Relaxed structures from a DFT study of interstitial H in amorphous InGaZnO4 of low density (4.75 g/cm³)

They can include metastable forms and reference structures, such as a clean host or a free molecule. Learned potentials proposed many of the starting structures, and made any amorphous part.

A periodic cell (24 Ga, 1 H, 24 In, 96 O and 24 Zn atoms, charge +1), relaxed in r2SCAN:
169
Lattice="13.9141 0 0 0 13.9141 0 0 0 13.9141" pbc="T T T"
O 11.969 2.313 0
O 3.34 5.975 0.017
O 6.257 9.081 0.168
Zn 4.802 1.517 0.327
O 11.002 8.815 0.346
Zn 2.31 9.842 0.347
O 6.8 1.633 0.514
In 7.235 7.215 0.546
O 6.607 12.362 0.522
O 4.087 13.652 0.635
In 11.086 10.951 0.682
O 0.247 5.798 0.799
In 13.24 8.482 0.924
O 1.398 8.366 1.042
O 8.985 10.934 1.082
O 13.092 10.558 1.195
Zn 9.398 4.929 1.313
O 11.333 4.483 1.386
Zn 2.092 6.571 1.376
O 4.778 3.324 1.451
O 8.932 6.726 1.738
Ga 5.235 12.681 1.682
Zn 5.439 9.126 1.885
O 11.198 0.551 2.001
Zn 6.603 2.852 2.038
Zn 10.365 7.951 2.038
Zn 12.777 5.617 2.124
O 2.174 10.977 2.158
In 11.655 2.563 2.289
O 8.02 4.222 2.492
O 6.277 7.38 2.451
O 12.235 7.523 2.515
O 5.038 10.982 2.712
O 3.87 8.527 2.828
In 0.243 11.247 2.818
O 10.879 11.743 2.772
Ga 9.194 10.956 2.891
Zn 4.037 4.134 3.007
O 2.828 5.725 3.026
Zn 7.556 6.075 3.208
O 9.693 9.253 3.318
Ga 11.67 13.271 3.314
O 5.709 13.434 3.318
O 13.402 2.478 3.384
Ga 3.293 10.182 3.356
O 13.548 13.122 3.363
O 6.996 2.107 3.822
O 10.163 2.67 3.865
Ga 8.428 3.271 4.04
O 12.571 5.241 3.999
In 4.72 7.003 3.964
O 5.644 5.127 4.138
O 7.955 11.505 4.099
Ga 6.142 11.79 4.06
O 3.938 2.858 4.511
Zn 12.586 7.13 4.494
Ga 1.843 5.889 4.621
O 13.812 10.273 4.635
In 5.345 1.244 4.704
O 8.509 6.728 4.724
O 0.687 7.333 4.679
In 13.724 0.866 4.766
Ga 13.33 3.801 4.75
O 11.718 0.135 4.983
In 9.54 8.416 5.141
O 2.759 9.827 5.059
O 1.138 4.306 5.186
Ga 1.098 9.005 5.293
O 8.267 4.114 5.649
O 3.408 6.183 5.606
O 5.567 11.047 5.634
In 10.782 1.855 5.695
O 1.53 1.12 5.756
Zn 2.274 2.841 5.783
O 11.353 7.737 5.843
O 4.421 13.707 5.813
In 4.771 4.337 5.918
O 5.827 7.498 5.875
O 12.656 2.628 6
Zn 8.463 11.455 6.012
Zn 13.903 11.452 6.181
In 7.45 6.054 6.298
O 8.306 9.489 6.461
O 1.661 12.187 6.592
O 5.765 2.127 6.736
In 6.122 9.353 6.779
Ga 5.467 12.58 6.804
O 7.262 12.835 6.846
Zn 2.652 13.811 6.757
O 9.182 1.428 6.865
O 10.009 12.163 6.855
In 7.627 2.856 7.136
Zn 3.999 7.217 7.083
O 1.134 9.13 7.131
O 3.384 3.508 7.264
In 2.853 10.605 7.263
O 6.147 4.9 7.447
Zn 10.982 7.251 7.629
O 4.208 9.067 7.625
O 12.95 10.934 7.766
O 8.881 6.76 7.891
In 8.854 13.604 7.993
Ga 4.412 2.244 8.096
O 4.31 11.952 8.059
Zn 8.645 8.784 8.39
In 11.018 11.245 8.4
O 3.524 0.711 8.467
O 10.574 9.034 8.607
Ga 0.259 9.842 8.607
O 8.634 3.711 8.674
H 12.766 5.956 8.739
O 6.883 9.416 8.802
O 4.037 6.655 8.906
O 11.889 6.255 8.996
Ga 8.614 5.471 9.216
O 1.77 10.659 9.229
O 9.793 12.547 9.545
O 8.027 0.812 9.615
O 5.252 2.996 9.589
In 5.227 5.145 9.59
Zn 4.215 8.316 9.715
O 6.344 12.322 9.703
In 4.349 13.245 9.766
O 13.535 8.71 9.96
Ga 6.108 10.548 10.021
Zn 8.283 2.608 10.144
O 7.091 5.827 10.21
Ga 11.661 8.998 10.197
O 4.298 10.118 10.333
O 11.638 10.79 10.454
O 9.648 5.132 10.702
Ga 2.603 10.772 10.84
Ga 7.258 13.513 10.776
Zn 11.355 5.928 10.886
O 5.623 0.462 11.187
Ga 5.547 2.311 11.297
O 10.907 7.794 11.284
O 3.151 12.485 11.302
O 4.269 5.135 11.486
In 10.121 11.886 11.466
Ga 0.586 8.428 11.582
O 7.261 3.094 11.677
O 1.353 6.658 11.773
O 4.179 7.982 11.796
O 6.448 10.177 11.779
In 8.053 5.353 12.066
O 1.643 9.81 12.084
O 8.148 12.644 12.117
Ga 3.2 6.473 12.154
O 12.368 5.069 12.356
O 9.394 10.143 12.378
Ga 4.989 9.4 12.608
O 4.45 2.594 12.7
Ga 9.978 8.436 12.725
O 13.24 7.876 12.808
O 8.571 7.287 12.855
Ga 13.833 6.088 12.952
Zn 3.799 12.518 13.073
O 11.242 12.478 13.164
O 9.186 0.967 13.312
Zn 8.188 2.588 13.369
O 9.458 4.135 13.391
In 7.632 10.819 13.379
Ga 11.354 3.965 13.45
In 4.759 4.494 13.532
O 3.917 10.602 13.546
O 6.667 5.363 13.655
In 11.059 0.477 13.845
Zn 7.693 13.832 13.886

A periodic cell (24 Ga, 1 H, 24 In, 96 O and 24 Zn atoms, charge +1), relaxed in HSE06:
169
Lattice="13.9141 0 0 0 13.9141 0 0 0 13.9141" pbc="T T T"
O 3.333 5.96 0.005
Zn 7.701 13.836 -0.001
O 6.258 9.073 0.173
Zn 4.797 1.531 0.327
O 10.995 8.844 0.327
Zn 2.292 9.832 0.364
O 6.799 1.638 0.511
In 7.233 7.21 0.533
O 6.624 12.355 0.547
O 4.101 13.649 0.639
In 11.093 10.963 0.687
O 0.248 5.746 0.781
In 13.237 8.492 0.922
O 1.383 8.345 1.046
O 8.994 10.927 1.073
O 13.086 10.554 1.222
Zn 9.402 4.924 1.296
O 4.783 3.34 1.448
O 11.334 4.449 1.378
Zn 2.072 6.532 1.365
O 8.938 6.725 1.713
Ga 5.247 12.687 1.692
Zn 5.464 9.121 1.906
O 11.226 0.556 1.983
Zn 6.605 2.852 2.038
Zn 10.36 7.972 2.019
Zn 12.769 5.608 2.108
O 2.171 10.957 2.176
In 11.662 2.555 2.285
O 6.282 7.359 2.437
O 8.034 4.217 2.492
O 12.233 7.514 2.485
O 5.045 10.99 2.726
In 0.252 11.251 2.828
O 10.87 11.761 2.759
O 3.906 8.532 2.868
Ga 9.195 10.961 2.883
Zn 4.029 4.133 3.012
O 2.81 5.719 3.034
Zn 7.583 6.082 3.193
O 9.69 9.26 3.321
O 13.559 13.128 3.34
Ga 11.684 13.276 3.297
O 5.711 13.436 3.328
O 13.399 2.485 3.383
Ga 3.306 10.181 3.37
O 6.998 2.102 3.824
O 10.166 2.649 3.865
Ga 8.435 3.26 4.032
O 12.58 5.242 3.991
In 4.737 6.998 3.977
O 7.965 11.515 4.095
Ga 6.153 11.799 4.066
O 5.625 5.127 4.152
O 3.947 2.854 4.52
Zn 12.585 7.127 4.485
Ga 1.843 5.899 4.63
O 13.826 10.291 4.64
In 13.736 0.872 4.737
In 5.35 1.255 4.716
O 8.492 6.737 4.732
O 0.688 7.342 4.701
Ga 13.331 3.808 4.752
O 11.744 0.141 4.962
In 9.526 8.417 5.133
O 2.754 9.846 5.065
O 1.134 4.315 5.191
Ga 1.104 9.017 5.301
O 8.259 4.11 5.635
O 3.41 6.191 5.606
O 5.606 11.06 5.649
O 1.523 1.116 5.738
In 10.797 1.841 5.686
Zn 2.266 2.842 5.784
O 11.327 7.728 5.826
O 4.447 13.719 5.823
In 4.761 4.342 5.922
O 5.83 7.513 5.874
O 12.649 2.636 5.99
Zn 8.457 11.461 6.024
Zn 13.91 11.444 6.209
In 7.437 6.05 6.29
O 8.3 9.485 6.451
O 1.668 12.182 6.615
O 5.783 2.136 6.747
In 6.118 9.357 6.785
Ga 5.481 12.589 6.818
Zn 2.656 13.811 6.751
O 9.213 1.426 6.871
O 10.006 12.149 6.887
O 7.275 12.841 6.885
In 7.651 2.841 7.109
Zn 4.003 7.221 7.09
O 1.126 9.152 7.136
O 3.389 3.499 7.256
In 2.854 10.612 7.286
O 6.127 4.926 7.431
Zn 10.977 7.248 7.62
O 4.208 9.077 7.619
O 12.952 10.939 7.794
O 8.861 6.753 7.886
In 8.881 13.607 8.005
Ga 4.42 2.25 8.098
O 4.308 11.969 8.059
Zn 8.638 8.778 8.375
In 11.033 11.26 8.424
O 3.536 0.719 8.473
O 10.573 9.035 8.608
Ga 0.261 9.843 8.623
O 8.605 3.708 8.661
H 12.745 5.894 8.708
O 6.882 9.44 8.798
O 4.035 6.655 8.911
O 11.889 6.232 8.975
Ga 8.59 5.463 9.205
O 1.769 10.654 9.241
O 8.032 0.795 9.615
O 5.232 3.017 9.592
In 5.217 5.151 9.595
O 9.866 12.604 9.562
Zn 4.204 8.311 9.729
O 6.316 12.318 9.729
In 4.332 13.25 9.771
O 13.527 8.711 9.968
Ga 6.094 10.546 10.033
Zn 8.293 2.593 10.132
O 7.079 5.816 10.21
Ga 11.652 8.994 10.194
O 4.287 10.114 10.336
O 11.616 10.778 10.466
O 9.63 5.136 10.685
Ga 7.24 13.516 10.775
Zn 11.345 5.92 10.871
Ga 2.596 10.772 10.85
O 5.614 0.48 11.163
Ga 5.544 2.322 11.29
O 10.914 7.793 11.29
O 3.142 12.485 11.303
O 4.263 5.14 11.484
In 10.115 11.892 11.47
Ga 0.574 8.42 11.588
O 7.267 3.083 11.662
O 1.344 6.654 11.77
O 4.165 7.984 11.81
O 6.428 10.186 11.794
In 8.056 5.361 12.057
O 1.624 9.807 12.079
O 8.143 12.655 12.111
Ga 3.191 6.468 12.151
O 12.366 5.058 12.345
O 9.365 10.147 12.351
Ga 4.984 9.393 12.626
O 4.458 2.609 12.698
Ga 9.966 8.45 12.712
O 8.57 7.289 12.85
O 13.247 7.86 12.827
Ga 13.83 6.07 12.946
Zn 3.767 12.505 13.089
O 11.238 12.476 13.165
O 9.204 0.959 13.349
Zn 8.196 2.573 13.345
Ga 11.36 3.948 13.438
O 9.467 4.129 13.376
In 7.63 10.829 13.374
In 4.758 4.501 13.526
O 3.897 10.589 13.547
O 6.662 5.375 13.627
In 11.08 0.476 13.833
O 11.985 2.3 13.886

A periodic cell (24 Ga, 24 In, 96 O and 24 Zn atoms), relaxed in r2SCAN:
168
Lattice="13.9141 0 0 0 13.9141 0 0 0 13.9141" pbc="T T T"
O 12.027 2.225 0.048
O 6.262 9.018 0.116
O 11.042 8.794 0.24
O 3.625 5.865 0.262
Zn 2.28 9.861 0.312
Zn 4.803 1.417 0.36
O 6.818 1.558 0.512
In 7.3 7.209 0.534
O 6.636 12.306 0.547
O 4.064 13.572 0.608
In 11.081 10.914 0.671
In 13.268 8.451 0.771
O 0.334 5.606 0.92
O 1.433 8.249 0.879
O 8.97 10.813 1.016
O 13.091 10.509 1.157
Zn 9.354 4.854 1.29
O 11.299 4.4 1.426
Zn 2.163 6.508 1.407
O 4.846 3.175 1.553
Ga 5.213 12.603 1.65
O 8.973 6.671 1.718
Zn 5.408 9.049 1.818
O 11.123 0.505 2.037
Zn 10.397 7.925 1.979
Zn 6.669 2.678 2.099
Zn 12.781 5.535 2.145
O 2.144 10.915 2.107
In 11.606 2.502 2.358
O 6.281 7.329 2.425
O 12.274 7.473 2.37
O 8.012 4.158 2.514
O 5.029 10.923 2.679
O 10.82 11.691 2.739
O 3.845 8.468 2.778
Ga 9.134 10.871 2.84
In 0.222 11.213 2.795
Zn 4.078 4.087 3.037
O 2.861 5.665 3.071
Zn 7.569 6.045 3.192
O 9.646 9.175 3.265
Ga 3.3 10.146 3.298
O 13.486 13.08 3.348
Ga 11.607 13.204 3.336
O 5.645 13.401 3.292
O 13.366 2.468 3.417
O 7.023 2.031 3.903
O 10.135 2.637 3.923
O 12.528 5.248 4.029
In 4.7 6.964 3.95
O 7.922 11.493 4.045
Ga 6.111 11.767 4.035
Ga 8.412 3.261 4.097
O 5.63 5.096 4.177
Zn 12.625 7.18 4.37
O 3.919 2.828 4.551
Ga 1.835 5.829 4.636
O 0.721 7.296 4.585
O 13.849 10.194 4.565
In 5.325 1.213 4.749
O 8.49 6.701 4.716
In 13.66 0.832 4.771
Ga 13.264 3.794 4.792
O 11.664 0.104 4.985
O 2.787 9.816 5.004
In 9.52 8.381 5.14
O 1.089 4.27 5.2
Ga 1.157 8.96 5.195
O 3.372 6.147 5.648
O 5.479 11.044 5.593
O 8.234 4.141 5.67
O 11.469 7.989 5.653
O 1.45 1.111 5.769
In 10.72 1.8 5.755
Zn 2.232 2.81 5.793
O 4.312 13.701 5.799
O 5.747 7.481 5.853
O 12.593 2.594 6.019
In 4.696 4.337 5.951
Zn 8.368 11.454 6.005
Zn 13.862 11.397 6.18
In 7.371 6.072 6.285
O 8.185 9.492 6.322
O 1.593 12.181 6.499
In 5.993 9.349 6.749
O 5.742 2.052 6.792
O 9.813 12.341 6.836
Ga 5.338 12.552 6.781
O 7.119 12.835 6.822
Zn 2.567 13.807 6.762
O 9.089 1.497 6.907
O 1.105 9.09 7.035
Zn 3.96 7.202 7.129
In 7.547 2.944 7.177
Zn 12.014 8.937 7.164
O 12.479 10.819 7.229
O 3.332 3.461 7.282
In 2.731 10.613 7.258
O 6.119 4.824 7.452
O 4.071 9.065 7.6
O 8.583 6.8 7.883
In 8.659 13.67 7.99
Ga 4.373 2.209 8.114
O 4.189 11.935 8.053
Zn 8.548 8.762 8.248
In 10.951 11.524 8.362
O 3.433 0.701 8.48
O 10.331 9.38 8.475
O 8.618 3.735 8.736
O 6.799 9.485 8.7
Ga 0.658 9.095 8.827
O 4.102 6.594 8.92
O 12.867 8.461 8.926
Ga 8.641 5.535 9.197
O 1.536 10.705 9.199
O 7.768 0.797 9.599
O 5.2 2.967 9.622
In 5.284 5.125 9.627
O 9.839 12.831 9.572
O 6.168 12.256 9.749
In 4.215 13.214 9.775
Zn 3.651 8.167 9.856
O 1.622 8.087 10.025
Ga 11.495 9.137 9.953
Ga 5.91 10.447 9.962
Zn 8.143 2.575 10.111
O 7.144 5.758 10.275
O 4.127 10.006 10.399
O 11.626 10.897 10.383
O 9.771 5.283 10.646
Ga 2.416 10.734 10.811
Ga 7.09 13.462 10.786
O 5.476 0.422 11.237
O 10.964 7.935 11.195
Ga 5.467 2.281 11.331
Zn 11.311 6.089 11.323
O 3.007 12.442 11.29
In 10.086 11.943 11.423
O 4.546 5.072 11.63
O 7.215 3.032 11.705
O 6.376 10.101 11.713
Ga 1.111 8.128 11.793
O 3.943 7.953 11.969
In 8.132 5.305 12.058
O 1.577 6.279 12.114
O 8.072 12.634 12.087
O 1.584 9.864 12.239
O 9.332 10.169 12.267
Ga 3.408 6.267 12.394
O 12.388 5.005 12.476
Ga 9.968 8.507 12.639
Ga 4.912 9.377 12.568
O 13.416 7.681 12.681
O 4.434 2.552 12.785
O 8.658 7.257 12.832
Zn 3.73 12.456 13.031
Ga 0.029 5.898 13.081
O 11.213 12.439 13.156
O 9.212 0.908 13.314
Zn 8.193 2.512 13.342
O 9.498 4.053 13.347
In 7.572 10.772 13.313
Ga 11.372 3.851 13.514
O 3.978 10.598 13.615
In 4.987 4.363 13.682
O 6.862 5.278 13.741
In 11.074 0.419 13.88
Zn 7.714 13.766 13.879

A periodic cell (24 Ga, 24 In, 96 O and 24 Zn atoms), relaxed in HSE06:
168
Lattice="13.9141 0 0 0 13.9141 0 0 0 13.9141" pbc="T T T"
O 12.043 2.215 0
O 6.275 9.013 0.128
O 11.033 8.824 0.232
O 3.598 5.835 0.256
Zn 2.266 9.842 0.321
Zn 4.792 1.428 0.359
O 6.814 1.558 0.51
In 7.298 7.199 0.524
O 6.634 12.298 0.546
O 4.068 13.569 0.608
In 11.09 10.931 0.67
In 13.261 8.457 0.782
O 0.318 5.572 0.911
O 1.413 8.233 0.895
O 8.981 10.844 1.004
O 13.085 10.505 1.182
Zn 9.362 4.848 1.282
O 11.301 4.362 1.416
Zn 2.134 6.469 1.406
O 4.845 3.191 1.546
O 8.977 6.668 1.697
Ga 5.219 12.611 1.653
Zn 5.446 9.053 1.848
O 11.172 0.51 2.011
Zn 10.388 7.946 1.963
Zn 6.664 2.682 2.094
Zn 12.761 5.53 2.139
O 2.142 10.901 2.116
In 11.614 2.493 2.36
O 6.293 7.312 2.416
O 12.264 7.467 2.354
O 8.023 4.153 2.513
O 5.036 10.935 2.686
O 10.823 11.713 2.728
O 3.886 8.479 2.817
Ga 9.139 10.894 2.828
In 0.233 11.216 2.801
Zn 4.069 4.087 3.041
O 2.85 5.67 3.086
Zn 7.6 6.053 3.183
O 9.63 9.192 3.253
Ga 3.31 10.15 3.303
O 13.505 13.081 3.344
Ga 11.63 13.214 3.319
O 5.648 13.407 3.292
O 13.362 2.478 3.423
O 7.016 2.031 3.901
O 10.134 2.611 3.916
O 12.528 5.25 4.03
In 4.714 6.961 3.96
O 7.933 11.512 4.037
Ga 6.123 11.782 4.033
Ga 8.416 3.247 4.087
O 5.609 5.099 4.186
Zn 12.621 7.178 4.375
O 3.925 2.831 4.562
O 0.72 7.308 4.609
O 13.857 10.21 4.568
Ga 1.837 5.844 4.651
O 8.489 6.708 4.725
In 13.675 0.843 4.751
In 5.325 1.23 4.761
Ga 13.264 3.806 4.802
O 11.688 0.123 4.962
O 2.772 9.85 4.998
In 9.508 8.392 5.118
O 1.086 4.284 5.208
Ga 1.162 8.976 5.203
O 11.448 8.01 5.638
O 5.524 11.062 5.598
In 10.733 1.797 5.747
O 8.234 4.137 5.651
O 3.377 6.159 5.655
O 1.447 1.109 5.759
Zn 2.224 2.816 5.802
O 5.764 7.491 5.848
O 4.337 13.71 5.802
O 12.584 2.609 6.017
In 4.686 4.352 5.954
Zn 8.368 11.468 6.011
Zn 13.858 11.396 6.19
In 7.369 6.07 6.28
O 8.195 9.495 6.315
O 1.588 12.176 6.539
In 6.004 9.356 6.741
O 5.759 2.05 6.805
Ga 5.353 12.56 6.789
Zn 2.573 13.801 6.757
O 9.113 1.501 6.908
O 9.824 12.336 6.856
O 7.133 12.837 6.865
O 1.124 9.085 7.042
Zn 3.966 7.223 7.135
In 7.559 2.944 7.151
Zn 11.988 8.938 7.17
O 12.475 10.817 7.245
O 3.341 3.46 7.278
In 2.73 10.62 7.281
O 6.118 4.828 7.43
O 4.085 9.091 7.555
O 8.562 6.787 7.886
O 4.18 11.961 8.045
In 8.694 13.676 7.994
Ga 4.382 2.215 8.116
Zn 8.543 8.754 8.241
In 10.963 11.523 8.376
O 3.444 0.71 8.487
O 10.325 9.384 8.488
O 8.597 3.723 8.726
O 6.795 9.496 8.693
Ga 0.654 9.08 8.824
O 4.117 6.603 8.923
O 12.861 8.456 8.925
Ga 8.619 5.517 9.19
O 1.531 10.683 9.21
O 7.788 0.767 9.601
O 5.187 2.986 9.624
In 5.273 5.128 9.638
O 9.881 12.843 9.579
O 6.13 12.238 9.781
In 4.2 13.216 9.777
Zn 3.628 8.134 9.906
O 1.597 8.071 10.036
Ga 11.492 9.131 9.953
Ga 5.896 10.427 9.97
Zn 8.155 2.548 10.1
O 7.134 5.736 10.279
O 4.113 9.983 10.389
O 11.619 10.885 10.392
O 9.755 5.281 10.633
Ga 2.413 10.722 10.815
Ga 7.075 13.45 10.779
O 5.473 0.434 11.206
O 10.971 7.933 11.203
Ga 5.468 2.284 11.322
Zn 11.306 6.078 11.291
O 3.004 12.43 11.287
In 10.087 11.94 11.421
O 4.521 5.074 11.626
O 7.222 3.014 11.69
O 6.361 10.093 11.725
Ga 1.083 8.125 11.8
O 3.946 7.941 11.996
In 8.135 5.312 12.054
O 1.557 6.28 12.117
O 8.071 12.638 12.078
O 1.573 9.852 12.238
O 9.315 10.17 12.251
Ga 3.385 6.257 12.4
O 12.378 5 12.464
Ga 9.964 8.515 12.632
Ga 4.918 9.361 12.596
O 13.409 7.675 12.708
O 4.443 2.56 12.777
O 8.66 7.257 12.832
Zn 3.704 12.437 13.044
Ga 0.014 5.888 13.081
O 11.216 12.442 13.15
Zn 8.195 2.494 13.321
O 9.499 4.051 13.337
In 7.574 10.782 13.303
O 9.225 0.9 13.35
Ga 11.372 3.835 13.496
O 3.963 10.579 13.615
In 4.977 4.365 13.673
O 6.844 5.29 13.71
In 11.095 0.422 13.859
Zn 7.717 13.765 13.896

A periodic cell (24 Ga, 1 H, 24 In, 96 O and 24 Zn atoms, charge +1), relaxed in r2SCAN:
169
Lattice="13.9141 0 0 0 13.9141 0 0 0 13.9141" pbc="T T T"
In 11.175 0.37 0.026
Zn 7.716 13.755 0.047
O 12.052 2.216 0.066
O 11.027 8.815 0.213
O 6.273 9.03 0.159
Zn 4.763 1.422 0.332
O 3.636 5.902 0.27
Zn 2.272 9.864 0.302
O 6.768 1.55 0.481
In 7.3 7.194 0.523
O 6.6 12.298 0.528
O 4.025 13.576 0.591
In 13.251 8.45 0.741
In 11.073 10.929 0.661
O 0.335 5.62 0.917
O 1.42 8.269 0.899
O 8.979 10.902 1.002
O 13.085 10.527 1.121
Zn 9.373 4.823 1.297
O 11.321 4.374 1.44
Zn 2.148 6.504 1.411
O 4.816 3.176 1.534
Ga 5.182 12.617 1.629
O 8.976 6.647 1.699
Zn 10.384 7.92 1.941
Zn 5.417 9.045 1.878
O 11.587 0.393 2.072
Zn 6.642 2.668 2.067
Zn 12.773 5.548 2.139
O 2.146 10.934 2.102
O 12.264 7.488 2.342
In 11.682 2.466 2.357
O 6.274 7.309 2.417
O 7.997 4.145 2.486
O 5.021 10.949 2.667
Ga 9.13 10.884 2.829
In 0.221 11.097 2.777
O 10.825 11.694 2.786
O 3.876 8.526 2.934
Zn 4.068 4.075 3.03
O 2.875 5.671 3.072
Zn 7.58 6.029 3.177
O 9.598 9.168 3.212
Ga 3.312 10.222 3.331
O 5.633 13.419 3.27
O 13.398 2.469 3.501
Ga 11.636 13.143 3.493
O 10.121 2.582 3.841
O 6.995 2.026 3.878
O 12.551 5.297 4.032
In 4.733 6.929 3.965
O 7.922 11.513 4.031
Ga 6.117 11.792 4.012
O 13.473 12.73 3.953
Ga 8.398 3.235 4.054
O 5.648 5.054 4.166
Zn 12.666 7.245 4.338
O 13.731 10.003 4.486
O 3.89 2.822 4.553
Ga 1.864 5.826 4.648
O 0.771 7.299 4.574
In 5.297 1.214 4.729
O 8.533 6.663 4.695
Ga 13.272 3.855 4.816
In 13.59 0.928 4.968
O 2.611 10.11 5.01
O 11.607 0.189 5.058
In 9.536 8.364 5.091
O 1.104 4.278 5.236
Ga 1.142 8.963 5.218
O 11.491 8.045 5.615
O 5.474 11.035 5.554
O 8.305 4.087 5.655
O 3.408 6.138 5.651
Zn 13.517 11.568 5.693
In 10.652 1.921 5.759
Zn 2.237 2.805 5.821
O 5.811 7.441 5.846
O 4.27 13.68 5.757
O 1.442 1.092 5.877
In 4.71 4.323 5.946
Zn 8.375 11.448 5.986
O 12.546 2.677 6.056
In 7.429 6.035 6.278
O 8.218 9.483 6.288
In 6.067 9.333 6.7
Ga 5.321 12.537 6.74
O 5.726 2.031 6.781
O 1.284 12.224 6.784
O 9.821 12.333 6.808
O 7.102 12.801 6.823
Zn 2.62 13.826 6.843
O 9.054 1.484 6.9
O 1.217 8.997 7.049
Zn 4.022 7.191 7.127
Zn 12.037 9.026 7.107
In 7.529 2.937 7.17
In 2.741 10.553 7.234
O 12.574 10.917 7.174
O 3.347 3.475 7.296
O 6.151 4.8 7.435
O 4.142 9.074 7.474
H 0.887 12.146 7.671
O 8.611 6.786 7.886
O 4.03 12.047 7.947
In 8.658 13.652 7.974
Ga 4.389 2.23 8.134
Zn 8.58 8.753 8.226
In 10.996 11.549 8.326
O 10.358 9.413 8.42
O 3.427 0.74 8.525
O 8.634 3.721 8.72
O 6.833 9.488 8.684
Ga 0.66 9.093 8.803
O 4.137 6.605 8.92
O 12.866 8.496 8.865
Ga 8.666 5.517 9.199
O 1.505 10.737 9.155
O 9.874 12.847 9.543
O 7.747 0.77 9.576
O 5.245 2.971 9.628
In 5.302 5.125 9.64
O 6.124 12.231 9.719
In 4.202 13.21 9.775
Zn 3.663 8.136 9.893
Ga 11.495 9.142 9.913
O 1.627 8.122 10.024
Ga 5.903 10.409 9.95
Zn 8.145 2.552 10.081
O 4.093 10.009 10.241
O 7.168 5.727 10.281
O 11.64 10.901 10.349
O 9.793 5.271 10.65
Ga 2.415 10.714 10.774
Ga 7.065 13.439 10.767
O 5.462 0.402 11.23
O 10.959 7.945 11.16
Ga 5.497 2.259 11.337
Zn 11.324 6.097 11.325
O 2.994 12.419 11.271
In 10.099 11.95 11.392
O 4.546 5.109 11.632
O 7.26 2.97 11.712
O 6.324 10.135 11.727
Ga 1.094 8.141 11.785
O 3.962 7.993 11.974
In 8.16 5.281 12.065
O 1.586 6.307 12.118
O 8.096 12.688 12.08
O 1.583 9.872 12.221
O 9.314 10.182 12.234
Ga 3.416 6.303 12.405
O 12.393 5.004 12.483
Ga 9.957 8.517 12.604
O 13.404 7.677 12.664
Ga 4.94 9.366 12.662
O 4.429 2.569 12.755
O 8.655 7.262 12.818
Zn 3.708 12.453 13.015
Ga 0.036 5.896 13.073
O 11.239 12.428 13.124
O 9.515 4.028 13.348
In 7.579 10.807 13.292
Zn 8.222 2.464 13.359
Ga 11.387 3.838 13.521
O 3.967 10.605 13.636
O 9.261 0.897 13.665
In 4.977 4.372 13.672
O 6.862 5.27 13.724
